Relaxed surfaces of Ag2CdSiSe4 (I-42m)

Miller indices refer to the conventional cell with roughly a = 5.8 Å, c = 11.9 Å. A slab's termination, or an adsorbate's site, needn't be the most stable one. Unless it was free, the lattice is the bulk crystal's, which may come from another functional.

A (001) slab (6 Ag, 3 Cd, 12 Se and 3 Si atoms), relaxed in r2SCAN+rVV10:
24
Lattice="5.8007 0 0 0 5.8007 0 0 0 32.4356" pbc="T T F"
Ag 0 2.9 8.447
Se 1.5 0.999 8.768
Se 4.301 4.802 8.768
Cd 2.9 2.9 10.135
Si 0 0 10.21
Se 4.58 1.364 11.595
Se 1.221 4.437 11.595
Ag 2.9 0 13.061
Ag 0 2.9 13.358
Se 1.66 1.569 14.828
Se 4.14 4.231 14.828
Cd 0 0 16.218
Si 2.9 2.9 16.218
Se 4.14 1.569 17.608
Se 1.66 4.231 17.608
Ag 0 2.9 19.078
Ag 2.9 0 19.375
Se 1.221 1.364 20.841
Se 4.58 4.437 20.841
Si 0 0 22.226
Cd 2.9 2.9 22.3
Se 4.301 0.999 23.668
Se 1.5 4.802 23.668
Ag 0 2.9 23.989

A (001) slab (6 Ag, 3 Cd, 12 Se and 3 Si atoms), relaxed in r2SCAN+rVV10 with the first 12 atoms held:
24
Lattice="5.8007 0 0 0 5.8007 0 0 0 30.8172" pbc="T T F"
Ag 2.9 0 11.593
Ag 0 2.9 11.593
Se 1.614 1.614 13.212
Se 4.187 4.187 13.212
Cd 0 0 14.599
Si 2.9 2.9 14.599
Se 4.187 1.614 15.987
Se 1.614 4.187 15.987
Ag 2.9 0 17.605
Ag 0 2.9 17.605
Se 1.286 1.286 19.224
Se 4.515 4.515 19.224
Se 1.252 1.252 7.236
Se 4.548 4.548 7.236
Cd 2.9 2.9 8.488
Si 0 0 8.619
Se 4.498 1.303 10.036
Se 1.303 4.498 10.036
Si 0 0 20.59
Cd 2.9 2.9 20.599
Se 4.513 1.288 22.044
Se 1.288 4.513 22.044
Ag 2.9 0 23.537
Ag 0 2.9 23.537
